Relaxed structures from a DFT study of an ordered alloy with B on 1 of 16 Si sites in Si (Fd-3m); neutral Si15B cell of symmetry F-43m, in tension along [111]

They can include metastable forms, forms that only their symmetry keeps from distorting, and reference structures, such as a clean host or a free molecule. Many lattices were held, and may come from another functional.

The crystal with its guest (Si15B), relaxed in r2SCAN with its tensile strain held at 1% and its other strains free:
{"group": "R3m", "cell": {"a": 7.536, "c": 18.684}, "sites": [["B", "3a", 0, 0, 0.9998], ["Si", "3a", 0, 0, 0.3743], ["Si", "3a", 0, 0, 0.4997], ["Si", "3a", 0, 0, 0.8867], ["Si", "9b", 0.0032, 0.5016, 0.8758], ["Si", "9b", 0.0051, 0.5026, 0.4984], ["Si", "9b", 0.1692, 0.3384, 0.3342], ["Si", "9b", 0.1819, 0.3637, 0.7048]]}

The crystal with its guest (Si15B), relaxed in r2SCAN with its tensile strain held at 2.5% and its other strains free:
{"group": "R3m", "cell": {"a": 7.511, "c": 18.961}, "sites": [["B", "3a", 0, 0, 0.0005], ["Si", "3a", 0, 0, 0.1129], ["Si", "3a", 0, 0, 0.5008], ["Si", "3a", 0, 0, 0.625], ["Si", "9b", 0.0047, 0.5024, 0.9998], ["Si", "9b", 0.0301, 0.515, 0.6281], ["Si", "9b", 0.1683, 0.3366, 0.457], ["Si", "9b", 0.1692, 0.3384, 0.8354]]}

The crystal with its guest (Si15B), relaxed in r2SCAN with its tensile strain held at 5% and its other strains free:
{"group": "R3m", "cell": {"a": 7.478, "c": 19.424}, "sites": [["B", "3a", 0, 0, 0.0006], ["Si", "3a", 0, 0, 0.1122], ["Si", "3a", 0, 0, 0.5014], ["Si", "3a", 0, 0, 0.6242], ["Si", "9b", 0.0042, 0.5021, 0.0007], ["Si", "9b", 0.0295, 0.5148, 0.6276], ["Si", "9b", 0.1683, 0.3366, 0.4564], ["Si", "9b", 0.1692, 0.3384, 0.8358]]}

The crystal with its guest (Si15B), relaxed in r2SCAN with its tensile strain held at 7.5% and its other strains free:
{"group": "R3m", "cell": {"a": 7.45, "c": 19.886}, "sites": [["B", "3a", 0, 0, 0.0003], ["Si", "3a", 0, 0, 0.1121], ["Si", "3a", 0, 0, 0.5018], ["Si", "3a", 0, 0, 0.6237], ["Si", "9b", 0.004, 0.502, 0.0012], ["Si", "9b", 0.029, 0.5145, 0.6273], ["Si", "9b", 0.1684, 0.3367, 0.4559], ["Si", "9b", 0.1693, 0.3385, 0.8362]]}

The crystal with its guest (Si15B), relaxed in r2SCAN with its tensile strain held at 10% and its other strains free:
{"group": "R3m", "cell": {"a": 7.425, "c": 20.349}, "sites": [["B", "3a", 0, 0, 0.9996], ["Si", "3a", 0, 0, 0.1121], ["Si", "3a", 0, 0, 0.5021], ["Si", "3a", 0, 0, 0.6233], ["Si", "9b", 0.0036, 0.5018, 0.0018], ["Si", "9b", 0.0286, 0.5143, 0.6272], ["Si", "9b", 0.1683, 0.3366, 0.4557], ["Si", "9b", 0.1693, 0.3386, 0.8363]]}

The crystal with its guest (Si15B), relaxed in r2SCAN with its tensile strain held at 12.5% and its other strains free:
{"group": "R3m", "cell": {"a": 7.413, "c": 20.811}, "sites": [["B", "3a", 0, 0, 0.9983], ["Si", "3a", 0, 0, 0.1126], ["Si", "3a", 0, 0, 0.5021], ["Si", "3a", 0, 0, 0.6232], ["Si", "9b", 0.0031, 0.5016, 0.0021], ["Si", "9b", 0.0279, 0.5139, 0.6274], ["Si", "9b", 0.1684, 0.3367, 0.4556], ["Si", "9b", 0.1694, 0.3387, 0.8362]]}

The crystal with its guest (Si15B), relaxed in r2SCAN with its tensile strain held at 15% and its other strains free:
{"group": "R3m", "cell": {"a": 7.403, "c": 21.274}, "sites": [["B", "3a", 0, 0, 0.0038], ["Si", "3a", 0, 0, 0.3768], ["Si", "3a", 0, 0, 0.498], ["Si", "3a", 0, 0, 0.8865], ["Si", "9b", 0.0034, 0.5017, 0.8777], ["Si", "9b", 0.0055, 0.5027, 0.4973], ["Si", "9b", 0.168, 0.3359, 0.331], ["Si", "9b", 0.1802, 0.3605, 0.7056]]}

The crystal with its guest (Si15B), relaxed in r2SCAN with its tensile strain held at 16.25% and its other strains free:
{"group": "R3m", "cell": {"a": 7.399, "c": 21.505}, "sites": [["B", "3a", 0, 0, 0.9909], ["Si", "3a", 0, 0, 0.1167], ["Si", "3a", 0, 0, 0.5021], ["Si", "3a", 0, 0, 0.6231], ["Si", "9b", 0.0021, 0.501, 0.0024], ["Si", "9b", 0.0256, 0.5128, 0.6271], ["Si", "9b", 0.1685, 0.337, 0.4561], ["Si", "9b", 0.1692, 0.3385, 0.8368]]}

The crystal with its guest (Si15B), relaxed in r2SCAN with its tensile strain held at 20% and its other strains free:
{"group": "R3m", "cell": {"a": 7.396, "c": 22.199}, "sites": [["B", "3a", 0, 0, 0.9771], ["Si", "3a", 0, 0, 0.1258], ["Si", "3a", 0, 0, 0.5021], ["Si", "3a", 0, 0, 0.6235], ["Si", "9b", 0.0003, 0.5001, 0.0021], ["Si", "9b", 0.0216, 0.5108, 0.6261], ["Si", "9b", 0.1683, 0.3366, 0.8382], ["Si", "9b", 0.1685, 0.337, 0.4573]]}

The crystal with its guest (Si15B), relaxed in r2SCAN with its tensile strain held at 18.75% and its other strains free:
{"group": "R3m", "cell": {"a": 7.395, "c": 21.967}, "sites": [["B", "3a", 0, 0, 0.9814], ["Si", "3a", 0, 0, 0.1222], ["Si", "3a", 0, 0, 0.5019], ["Si", "3a", 0, 0, 0.6234], ["Si", "9b", 0.0009, 0.5005, 0.0025], ["Si", "9b", 0.0225, 0.5113, 0.6265], ["Si", "9b", 0.1687, 0.3373, 0.4568], ["Si", "9b", 0.169, 0.3379, 0.8379]]}

The crystal with its guest (Si15B), relaxed in r2SCAN with its tensile strain held at 17.5% and its other strains free:
{"group": "R3m", "cell": {"a": 7.395, "c": 21.736}, "sites": [["B", "3a", 0, 0, 0.0129], ["Si", "3a", 0, 0, 0.3766], ["Si", "3a", 0, 0, 0.4979], ["Si", "3a", 0, 0, 0.8811], ["Si", "9b", 0.0038, 0.5019, 0.877], ["Si", "9b", 0.005, 0.5025, 0.4962], ["Si", "9b", 0.1675, 0.335, 0.3309], ["Si", "9b", 0.1789, 0.3578, 0.7065]]}

The crystal with its guest (Si15B), relaxed in PBEsol with its tensile strain held at 1% and its other strains free:
{"group": "R3m", "cell": {"a": 7.522, "c": 18.654}, "sites": [["B", "3a", 0, 0, 0.0002], ["Si", "3a", 0, 0, 0.1126], ["Si", "3a", 0, 0, 0.5004], ["Si", "3a", 0, 0, 0.6259], ["Si", "9b", 0.0061, 0.503, 0.9989], ["Si", "9b", 0.032, 0.516, 0.6287], ["Si", "9b", 0.1686, 0.3372, 0.4574], ["Si", "9b", 0.1698, 0.3396, 0.8353]]}

The crystal with its guest (Si15B), relaxed in PBEsol with its tensile strain held at 2.5% and its other strains free:
{"group": "R3m", "cell": {"a": 7.495, "c": 18.931}, "sites": [["B", "3a", 0, 0, 0.9994], ["Si", "3a", 0, 0, 0.3749], ["Si", "3a", 0, 0, 0.4992], ["Si", "3a", 0, 0, 0.8878], ["Si", "9b", 0.004, 0.502, 0.8765], ["Si", "9b", 0.0062, 0.5031, 0.4976], ["Si", "9b", 0.1695, 0.3391, 0.3338], ["Si", "9b", 0.1826, 0.3651, 0.7051]]}

The crystal with its guest (Si15B), relaxed in PBEsol with its tensile strain held at 5% and its other strains free:
{"group": "R3m", "cell": {"a": 7.456, "c": 19.393}, "sites": [["B", "3a", 0, 0, 0.9992], ["Si", "3a", 0, 0, 0.3759], ["Si", "3a", 0, 0, 0.4986], ["Si", "3a", 0, 0, 0.8885], ["Si", "9b", 0.004, 0.502, 0.8772], ["Si", "9b", 0.0063, 0.5032, 0.497], ["Si", "9b", 0.1693, 0.3385, 0.3328], ["Si", "9b", 0.1823, 0.3646, 0.7056]]}

The crystal with its guest (Si15B), relaxed in PBEsol with its tensile strain held at 7.5% and its other strains free:
{"group": "R3m", "cell": {"a": 7.423, "c": 19.855}, "sites": [["B", "3a", 0, 0, 0.0007], ["Si", "3a", 0, 0, 0.1112], ["Si", "3a", 0, 0, 0.5019], ["Si", "3a", 0, 0, 0.6235], ["Si", "9b", 0.0048, 0.5024, 0.0012], ["Si", "9b", 0.0308, 0.5154, 0.6274], ["Si", "9b", 0.1687, 0.3374, 0.4556], ["Si", "9b", 0.1699, 0.3397, 0.8367]]}

The crystal with its guest (Si15B), relaxed in PBEsol with its tensile strain held at 10% and its other strains free:
{"group": "R3m", "cell": {"a": 7.397, "c": 20.316}, "sites": [["B", "3a", 0, 0, 0.9999], ["Si", "3a", 0, 0, 0.3768], ["Si", "3a", 0, 0, 0.4978], ["Si", "3a", 0, 0, 0.889], ["Si", "9b", 0.0041, 0.502, 0.8779], ["Si", "9b", 0.0065, 0.5033, 0.4966], ["Si", "9b", 0.1689, 0.3377, 0.3316], ["Si", "9b", 0.1818, 0.3636, 0.7061]]}

The crystal with its guest (Si15B), relaxed in PBEsol with its tensile strain held at 12.5% and its other strains free:
{"group": "R3m", "cell": {"a": 7.382, "c": 20.778}, "sites": [["B", "3a", 0, 0, 0.9992], ["Si", "3a", 0, 0, 0.1112], ["Si", "3a", 0, 0, 0.5023], ["Si", "3a", 0, 0, 0.6229], ["Si", "9b", 0.0038, 0.5019, 0.0022], ["Si", "9b", 0.0294, 0.5147, 0.6274], ["Si", "9b", 0.1687, 0.3373, 0.4553], ["Si", "9b", 0.17, 0.34, 0.8366]]}

The crystal with its guest (Si15B), relaxed in PBEsol with its tensile strain held at 15% and its other strains free:
{"group": "R3m", "cell": {"a": 7.369, "c": 21.24}, "sites": [["B", "3a", 0, 0, 0.0023], ["Si", "3a", 0, 0, 0.3773], ["Si", "3a", 0, 0, 0.4978], ["Si", "3a", 0, 0, 0.8883], ["Si", "9b", 0.0041, 0.5021, 0.878], ["Si", "9b", 0.0069, 0.5035, 0.4969], ["Si", "9b", 0.1683, 0.3365, 0.3308], ["Si", "9b", 0.181, 0.362, 0.7056]]}

The crystal with its guest (Si15B), relaxed in PBEsol with its tensile strain held at 17.5% and its other strains free:
{"group": "R3m", "cell": {"a": 7.362, "c": 21.702}, "sites": [["B", "3a", 0, 0, 0.0048], ["Si", "3a", 0, 0, 0.3773], ["Si", "3a", 0, 0, 0.4981], ["Si", "3a", 0, 0, 0.8871], ["Si", "9b", 0.0043, 0.5021, 0.8779], ["Si", "9b", 0.007, 0.5035, 0.4973], ["Si", "9b", 0.1678, 0.3357, 0.3306], ["Si", "9b", 0.1806, 0.3611, 0.7051]]}

The crystal with its guest (Si15B), relaxed in PBEsol with its tensile strain held at 20% and its other strains free:
{"group": "R3m", "cell": {"a": 7.339, "c": 22.163}, "sites": [["B", "3a", 0, 0, 0.9814], ["Si", "3a", 0, 0, 0.1213], ["Si", "3a", 0, 0, 0.5021], ["Si", "3a", 0, 0, 0.6225], ["Si", "9b", 0.0003, 0.5002, 0.003], ["Si", "9b", 0.0226, 0.5113, 0.6265], ["Si", "9b", 0.1692, 0.3385, 0.4563], ["Si", "9b", 0.1694, 0.3388, 0.8385]]}

The crystal with its guest (Si15B), relaxed in PBEsol with its tensile strain held at 18.75% and its other strains free:
{"group": "R3m", "cell": {"a": 7.357, "c": 21.933}, "sites": [["B", "3a", 0, 0, 0.9934], ["Si", "3a", 0, 0, 0.1138], ["Si", "3a", 0, 0, 0.5017], ["Si", "3a", 0, 0, 0.6227], ["Si", "9b", 0.0018, 0.5009, 0.0029], ["Si", "9b", 0.027, 0.5135, 0.6285], ["Si", "9b", 0.1688, 0.3377, 0.4555], ["Si", "9b", 0.1702, 0.3404, 0.836]]}

The crystal with its guest (Si15B), relaxed in PBEsol with its tensile strain held at 19.38% and its other strains free:
{"group": "R3m", "cell": {"a": 7.354, "c": 22.049}, "sites": [["B", "3a", 0, 0, 0.9918], ["Si", "3a", 0, 0, 0.1147], ["Si", "3a", 0, 0, 0.5017], ["Si", "3a", 0, 0, 0.6228], ["Si", "9b", 0.0015, 0.5007, 0.0029], ["Si", "9b", 0.0264, 0.5132, 0.6285], ["Si", "9b", 0.1689, 0.3377, 0.4555], ["Si", "9b", 0.1702, 0.3403, 0.836]]}

The crystal with its guest (Si15B), relaxed in PBEsol with its tensile strain held at 19.06% and its other strains free:
{"group": "R3m", "cell": {"a": 7.356, "c": 21.99}, "sites": [["B", "3a", 0, 0, 0.0138], ["Si", "3a", 0, 0, 0.3775], ["Si", "3a", 0, 0, 0.4977], ["Si", "3a", 0, 0, 0.8814], ["Si", "9b", 0.0046, 0.5023, 0.8771], ["Si", "9b", 0.006, 0.503, 0.4956], ["Si", "9b", 0.1674, 0.3347, 0.3307], ["Si", "9b", 0.179, 0.358, 0.7064]]}

The crystal with its guest (Si15B), relaxed in RPBE with its tensile strain held at 1% and its other strains free:
{"group": "R3m", "cell": {"a": 7.613, "c": 18.872}, "sites": [["B", "3a", 0, 0, 0.0001], ["Si", "3a", 0, 0, 0.1132], ["Si", "3a", 0, 0, 0.5003], ["Si", "3a", 0, 0, 0.6257], ["Si", "9b", 0.0051, 0.5026, 0.9991], ["Si", "9b", 0.0307, 0.5154, 0.6286], ["Si", "9b", 0.1683, 0.3366, 0.4575], ["Si", "9b", 0.1693, 0.3385, 0.835]]}

The crystal with its guest (Si15B), relaxed in RPBE with its tensile strain held at 2.5% and its other strains free:
{"group": "R3m", "cell": {"a": 7.589, "c": 19.152}, "sites": [["B", "3a", 0, 0, 0.0004], ["Si", "3a", 0, 0, 0.1128], ["Si", "3a", 0, 0, 0.5007], ["Si", "3a", 0, 0, 0.6251], ["Si", "9b", 0.0048, 0.5024, 0.9997], ["Si", "9b", 0.0305, 0.5152, 0.6282], ["Si", "9b", 0.1684, 0.3367, 0.457], ["Si", "9b", 0.1692, 0.3385, 0.8354]]}

The crystal with its guest (Si15B), relaxed in RPBE with its tensile strain held at 5% and its other strains free:
{"group": "R3m", "cell": {"a": 7.555, "c": 19.62}, "sites": [["B", "3a", 0, 0, 0.0006], ["Si", "3a", 0, 0, 0.1122], ["Si", "3a", 0, 0, 0.5013], ["Si", "3a", 0, 0, 0.6243], ["Si", "9b", 0.0044, 0.5022, 0.0006], ["Si", "9b", 0.03, 0.515, 0.6277], ["Si", "9b", 0.1683, 0.3367, 0.4564], ["Si", "9b", 0.1693, 0.3385, 0.8358]]}

The crystal with its guest (Si15B), relaxed in RPBE with its tensile strain held at 7.5% and its other strains free:
{"group": "R3m", "cell": {"a": 7.527, "c": 20.087}, "sites": [["B", "3a", 0, 0, 0.9997], ["Si", "3a", 0, 0, 0.3763], ["Si", "3a", 0, 0, 0.4983], ["Si", "3a", 0, 0, 0.888], ["Si", "9b", 0.0034, 0.5017, 0.8774], ["Si", "9b", 0.0052, 0.5026, 0.4972], ["Si", "9b", 0.1687, 0.3374, 0.3321], ["Si", "9b", 0.1814, 0.3629, 0.7059]]}

The crystal with its guest (Si15B), relaxed in RPBE with its tensile strain held at 10% and its other strains free:
{"group": "R3m", "cell": {"a": 7.503, "c": 20.554}, "sites": [["B", "3a", 0, 0, 0.9996], ["Si", "3a", 0, 0, 0.112], ["Si", "3a", 0, 0, 0.502], ["Si", "3a", 0, 0, 0.6234], ["Si", "9b", 0.0037, 0.5019, 0.0017], ["Si", "9b", 0.0292, 0.5146, 0.6274], ["Si", "9b", 0.1684, 0.3368, 0.4556], ["Si", "9b", 0.1693, 0.3386, 0.8363]]}

The crystal with its guest (Si15B), relaxed in RPBE with its tensile strain held at 12.5% and its other strains free:
{"group": "R3m", "cell": {"a": 7.494, "c": 21.021}, "sites": [["B", "3a", 0, 0, 0.9983], ["Si", "3a", 0, 0, 0.1124], ["Si", "3a", 0, 0, 0.502], ["Si", "3a", 0, 0, 0.6233], ["Si", "9b", 0.0032, 0.5016, 0.002], ["Si", "9b", 0.0284, 0.5142, 0.6276], ["Si", "9b", 0.1684, 0.3368, 0.4556], ["Si", "9b", 0.1694, 0.3387, 0.8361]]}

The crystal with its guest (Si15B), relaxed in RPBE with its tensile strain held at 15% and its other strains free:
{"group": "R3m", "cell": {"a": 7.484, "c": 21.488}, "sites": [["B", "3a", 0, 0, 0.0038], ["Si", "3a", 0, 0, 0.3767], ["Si", "3a", 0, 0, 0.4982], ["Si", "3a", 0, 0, 0.8866], ["Si", "9b", 0.0035, 0.5018, 0.8777], ["Si", "9b", 0.0056, 0.5028, 0.4975], ["Si", "9b", 0.168, 0.336, 0.3311], ["Si", "9b", 0.1805, 0.3611, 0.7054]]}

The crystal with its guest (Si15B), relaxed in RPBE with its tensile strain held at 17.5% and its other strains free:
{"group": "R3m", "cell": {"a": 7.478, "c": 21.955}, "sites": [["B", "3a", 0, 0, 0.0141], ["Si", "3a", 0, 0, 0.3766], ["Si", "3a", 0, 0, 0.4982], ["Si", "3a", 0, 0, 0.8801], ["Si", "9b", 0.0041, 0.502, 0.8769], ["Si", "9b", 0.0047, 0.5023, 0.496], ["Si", "9b", 0.1675, 0.335, 0.331], ["Si", "9b", 0.1791, 0.3581, 0.7065]]}

The crystal with its guest (Si15B), relaxed in RPBE with its tensile strain held at 20% and its other strains free:
{"group": "R3m", "cell": {"a": 7.554, "c": 22.422}, "sites": [["B", "3a", 0, 0, 0.0303], ["Si", "3a", 0, 0, 0.3771], ["Si", "3a", 0, 0, 0.4988], ["Si", "3a", 0, 0, 0.8561], ["Si", "9b", 0.0001, 0.5, 0.8759], ["Si", "9b", 0.0014, 0.5007, 0.0004], ["Si", "9b", 0.1707, 0.3414, 0.8288], ["Si", "9b", 0.1781, 0.3561, 0.7074]]}

The crystal with its guest (Si15B), relaxed in RPBE with its tensile strain held at 15.9% and its other strains free:
{"group": "R3m", "cell": {"a": 7.481, "c": 21.656}, "sites": [["B", "3a", 0, 0, 0.9931], ["Si", "3a", 0, 0, 0.1154], ["Si", "3a", 0, 0, 0.5019], ["Si", "3a", 0, 0, 0.6234], ["Si", "9b", 0.0024, 0.5012, 0.0023], ["Si", "9b", 0.027, 0.5135, 0.6277], ["Si", "9b", 0.1685, 0.3371, 0.4558], ["Si", "9b", 0.1693, 0.3387, 0.8363]]}

The crystal with its guest (Si15B), relaxed in RPBE with its tensile strain held at 15.45% and its other strains free:
{"group": "R3m", "cell": {"a": 7.483, "c": 21.572}, "sites": [["B", "3a", 0, 0, 0.0055], ["Si", "3a", 0, 0, 0.3766], ["Si", "3a", 0, 0, 0.4981], ["Si", "3a", 0, 0, 0.8855], ["Si", "9b", 0.0036, 0.5018, 0.8776], ["Si", "9b", 0.0054, 0.5027, 0.4972], ["Si", "9b", 0.1679, 0.3359, 0.3311], ["Si", "9b", 0.1803, 0.3607, 0.7055]]}
